Relaxed structures from a DFT study of Na on Zn's site at the intrinsic stacking fault on (111) in ZnSe (F-43m)

They can include metastable forms and reference structures, such as a clean host or a free molecule. Learned potentials proposed many of the starting structures, and made any amorphous part.

A guest at one site (NaSe96Zn95, charge -1), relaxed in r2SCAN:
192
Lattice="12.0207 -6.9402 0 0 13.8803 0 0 0 26.1967" pbc="T T T"
Na 0 0.001 0.015
Se 6.013 -3.471 2.441
Se 10.025 -3.469 2.437
Se 4.003 -0.006 2.437
Se 8.014 0.001 2.449
Se 1.996 3.471 2.437
Se 6.008 3.469 2.441
Se 10.013 3.477 2.437
Se 0 6.944 2.441
Se 4.007 6.941 2.449
Se 8.017 6.934 2.437
Se 2.008 10.417 2.437
Se 0 0.001 2.679
Zn 8.024 -4.632 3.241
Zn 6.003 -1.154 3.249
Zn 10.02 -1.163 3.249
Zn 3.996 2.308 3.241
Zn 8.019 2.32 3.249
Zn 2.001 5.777 3.249
Zn 6.018 5.786 3.249
Zn 0 9.266 3.241
Zn 4.002 9.26 3.249
Zn 2.003 -1.155 3.309
Zn 0 2.313 3.309
Zn 10.018 5.785 3.308
Se 8.019 -4.629 5.709
Se 6.015 -1.161 5.715
Se 10.02 -1.149 5.715
Se 4.002 2.311 5.709
Se 8.007 2.313 5.715
Se 2.001 5.791 5.715
Se 6.006 5.779 5.715
Se 0 9.26 5.709
Se 4.014 9.253 5.715
Se 2.03 -1.172 5.77
Se 0 2.345 5.77
Se 9.99 5.769 5.77
Zn 10.02 -5.785 6.534
Zn 8.021 -2.316 6.521
Zn 2 1.156 6.534
Zn 6.004 1.153 6.521
Zn 10.017 1.165 6.521
Zn 4 4.624 6.521
Zn 2.004 8.105 6.521
Zn 6.016 8.093 6.521
Zn 0 11.571 6.534
Zn 4.027 -2.325 6.554
Zn 7.993 4.616 6.554
Zn 0 4.651 6.554
Se 10.015 -5.782 8.996
Se 4.018 -2.319 9.008
Se 8.017 -2.313 8.983
Se 2.005 1.159 8.996
Se 6.008 1.155 8.983
Se 10.016 1.16 8.983
Se 0 4.64 9.008
Se 4.004 4.627 8.983
Se 8.003 4.621 9.008
Se 2.004 8.1 8.983
Se 6.012 8.095 8.983
Se 0 11.565 8.996
Zn 6.021 -3.476 9.813
Zn 10.017 -3.468 9.809
Zn 0 0.001 9.808
Zn 4.008 0 9.809
Zn 8.014 0.001 9.801
Zn 2.003 3.472 9.809
Zn 5.999 3.464 9.813
Zn 10.016 3.47 9.809
Zn 4.007 6.941 9.801
Zn 8.013 6.94 9.809
Zn 0 6.954 9.813
Zn 2.005 10.41 9.809
Se 6.014 -3.472 12.272
Se 10.016 -3.469 12.269
Se 0 0.001 12.269
Se 4.008 0.002 12.269
Se 8.014 0.001 12.263
Se 2.005 3.471 12.269
Se 6.006 3.468 12.272
Se 10.018 3.469 12.269
Se 0 6.946 12.272
Se 4.007 6.941 12.263
Se 8.013 6.942 12.269
Se 2.003 10.41 12.269
Zn 10.017 -5.783 13.093
Zn 4.007 -2.313 13.086
Zn 8.015 -2.31 13.095
Zn 2.003 1.157 13.093
Zn 6.012 1.155 13.095
Zn 10.014 1.157 13.095
Zn 0 4.628 13.086
Zn 4.005 4.63 13.095
Zn 8.013 4.627 13.086
Zn 2.006 8.098 13.095
Zn 6.009 8.095 13.095
Zn 0 11.568 13.093
Se 10.017 -5.783 15.547
Se 4.003 -2.311 15.54
Se 8.013 -2.311 15.55
Se 2.003 1.157 15.547
Se 6.012 1.157 15.55
Se 10.016 1.156 15.55
Se 0 4.623 15.54
Se 4.008 4.629 15.55
Se 8.017 4.63 15.54
Se 2.004 8.096 15.55
Se 6.008 8.097 15.55
Se 0 11.568 15.547
Zn 6.004 -3.466 16.364
Zn 10.018 -3.469 16.37
Zn 0 0.001 16.375
Zn 4.007 0 16.37
Zn 8.014 0.001 16.379
Zn 2.003 3.471 16.37
Zn 6.017 3.474 16.364
Zn 10.017 3.471 16.37
Zn 0 6.933 16.364
Zn 4.007 6.941 16.379
Zn 8.014 6.94 16.37
Zn 2.004 10.411 16.37
Se 5.993 -3.46 18.806
Se 10.017 -3.473 18.813
Se 0 0.001 18.818
Se 4.004 0.003 18.813
Se 8.014 0.001 18.826
Se 2.004 3.468 18.813
Se 6.027 3.481 18.806
Se 10.02 3.472 18.813
Se 0 6.921 18.806
Se 4.007 6.941 18.826
Se 8.016 6.943 18.813
Se 2 10.412 18.813
Zn 7.997 -4.616 19.616
Zn 6.004 -1.151 19.648
Zn 10.016 -1.164 19.648
Zn 4.024 2.324 19.616
Zn 8.022 2.317 19.648
Zn 2.005 5.776 19.648
Zn 6.017 5.79 19.648
Zn 0 9.234 19.616
Zn 3.999 9.257 19.648
Zn 2.003 -1.156 19.651
Zn 0 2.313 19.651
Zn 10.018 5.785 19.651
Se 7.979 -4.606 22.047
Se 4.041 2.334 22.047
Se 0 9.215 22.047
Se 1.994 -1.151 22.088
Se 10.016 -1.171 22.092
Se 5.998 -1.147 22.092
Se 0 2.303 22.088
Se 8.027 2.32 22.092
Se 2.005 5.769 22.092
Se 6.022 5.793 22.092
Se 10.026 5.789 22.088
Se 3.993 9.26 22.092
Zn 9.975 -5.759 22.899
Zn 3.99 -2.303 22.924
Zn 8 -2.312 22.913
Zn 10.023 1.145 22.913
Zn 2.045 1.181 22.899
Zn 6.018 1.169 22.913
Zn 0 4.608 22.924
Zn 4.021 4.629 22.913
Zn 8.031 4.637 22.924
Zn 1.997 8.085 22.913
Zn 6.002 8.109 22.913
Zn 0 11.519 22.899
Se 9.856 -5.69 25.29
Se 2.164 1.25 25.29
Se 0 11.382 25.291
Se 3.992 -2.304 25.372
Se 7.979 -2.285 25.361
Se 10.011 1.113 25.361
Se 6.052 1.174 25.361
Se 0 4.611 25.372
Se 8.028 4.636 25.372
Se 4.042 4.655 25.361
Se 2.009 8.054 25.361
Se 5.969 8.114 25.361
Zn 5.992 -3.459 26.175
Zn 9.976 -3.461 26.16
Zn 4.035 0.032 26.16
Zn 8.014 0.001 26.187
Zn 10.03 3.431 26.16
Zn 2.044 3.479 26.16
Zn 6.028 3.481 26.175
Zn 0 6.92 26.175
Zn 4.007 6.941 26.187
Zn 7.986 6.972 26.16
Zn 1.99 10.372 26.16
